Relaxed surfaces of MgTiN2 (R-3m)

Miller indices refer to the conventional cell with roughly a = 3.0 Å, c = 15.0 Å. A slab's termination, or an adsorbate's site, needn't be the most stable one. Unless it was free, the lattice is the bulk crystal's, which may come from another functional.

A (10-14) slab (4 Mg, 8 N and 4 Ti atoms), relaxed in r2SCAN+rVV10:
16
Lattice="3.0053 0 0 0 6.0608 0 0 0 21.217" pbc="T T F"
N 0 3.223 7.344
Mg 1.503 1.62 7.363
Ti 1.503 4.549 7.538
N 0 6.058 7.479
Ti 0 0.137 9.465
N 1.503 4.66 9.467
N 1.503 1.486 9.597
Mg 0 3.071 9.569
N 0 0.104 11.62
Mg 1.503 4.58 11.648
Ti 1.503 1.453 11.752
N 0 2.991 11.75
N 1.503 1.593 13.738
Ti 0 3.102 13.679
N 1.503 4.428 13.872
Mg 0 6.031 13.854

A (10-14) slab with H2O added as an adsorbate (2 H, 8 Mg, 16 N, 1 O and 8 Ti atoms), relaxed in r2SCAN+rVV10 with the first 16 atoms held:
35
Lattice="6.0106 0 0 0 6.0608 0 0 0 21.217" pbc="T T F"
Mg 1.503 1.62 6.113
Mg 4.508 1.62 6.113
N 0 3.223 6.094
N 3.005 3.223 6.094
N 0 6.058 6.229
N 3.005 6.058 6.229
Ti 1.503 4.549 6.288
Ti 4.508 4.549 6.288
Ti 0 0.137 8.215
Ti 3.005 0.137 8.215
N 1.503 4.66 8.217
N 4.508 4.66 8.217
N 1.503 1.486 8.347
N 4.508 1.486 8.347
Mg 0 3.071 8.319
Mg 3.005 3.071 8.319
N 0.003 0.108 10.373
N 3.002 0.101 10.373
Mg 1.502 4.582 10.403
Mg 4.513 4.585 10.409
Ti 1.496 1.443 10.491
Ti 4.507 1.45 10.508
N 0.003 2.997 10.498
N 3.01 2.995 10.496
Ti 0.018 3.099 12.414
Ti 3.006 3.086 12.421
N 1.502 1.602 12.487
N 4.493 1.599 12.469
N 1.5 4.422 12.625
Mg 2.997 6.03 12.587
Mg 0.014 0.018 12.714
N 4.496 4.418 12.662
H 5.088 4.993 14.396
O 5.642 5.706 14.811
H 0.388 5.25 15.198

A (10-14) slab with H2O added as an adsorbate (2 H, 8 Mg, 16 N, 1 O and 8 Ti atoms), relaxed in r2SCAN+rVV10 with the first 16 atoms held:
35
Lattice="6.0106 0 0 0 6.0608 0 0 0 21.217" pbc="T T F"
Mg 1.503 1.62 6.113
Mg 4.508 1.62 6.113
N 0 3.223 6.094
N 3.005 3.223 6.094
N 0 6.058 6.229
N 3.005 6.058 6.229
Ti 1.503 4.549 6.288
Ti 4.508 4.549 6.288
Ti 0 0.137 8.215
Ti 3.005 0.137 8.215
N 1.503 4.66 8.217
N 4.508 4.66 8.217
N 1.503 1.486 8.347
N 4.508 1.486 8.347
Mg 0 3.071 8.319
Mg 3.005 3.071 8.319
N 0 0.109 10.377
N 3.006 0.104 10.358
Mg 1.501 4.58 10.392
Mg 4.512 4.58 10.392
Ti 1.486 1.469 10.5
Ti 4.52 1.467 10.499
N 0.002 2.979 10.501
N 3.007 2.991 10.501
Ti 3.01 3.078 12.41
N 1.527 1.58 12.503
N 4.478 1.579 12.503
Ti 0.005 3.168 12.495
N 1.501 4.436 12.609
N 4.508 4.435 12.609
Mg 3.003 6.025 12.573
Mg 6.009 6.042 12.569
H 0.767 2.041 14.59
H 5.239 2.043 14.587
O 6.009 2.62 14.727

A (10-14) slab (8 Mg, 16 N and 8 Ti atoms), relaxed in r2SCAN+rVV10 with the first 16 atoms held:
32
Lattice="6.0106 0 0 0 6.0608 0 0 0 21.217" pbc="T T F"
Mg 1.503 1.62 6.113
Mg 4.508 1.62 6.113
N 0 3.223 6.094
N 3.005 3.223 6.094
N 0 6.058 6.229
N 3.005 6.058 6.229
Ti 1.503 4.549 6.288
Ti 4.508 4.549 6.288
Ti 0 0.137 8.215
Ti 3.005 0.137 8.215
N 1.503 4.66 8.217
N 4.508 4.66 8.217
N 1.503 1.486 8.347
N 4.508 1.486 8.347
Mg 0 3.071 8.319
Mg 3.005 3.071 8.319
N 0 0.104 10.37
N 3.006 0.104 10.37
Mg 1.505 4.58 10.399
Mg 4.511 4.579 10.399
Ti 1.496 1.455 10.502
Ti 4.501 1.45 10.502
N 0.007 2.991 10.5
N 3.011 2.991 10.5
Ti 0.014 3.103 12.429
Ti 3.019 3.102 12.428
N 1.494 1.592 12.488
N 4.498 1.591 12.486
N 1.499 4.427 12.622
N 4.505 4.427 12.623
Mg 2.999 6.03 12.604
Mg 6.005 6.031 12.604
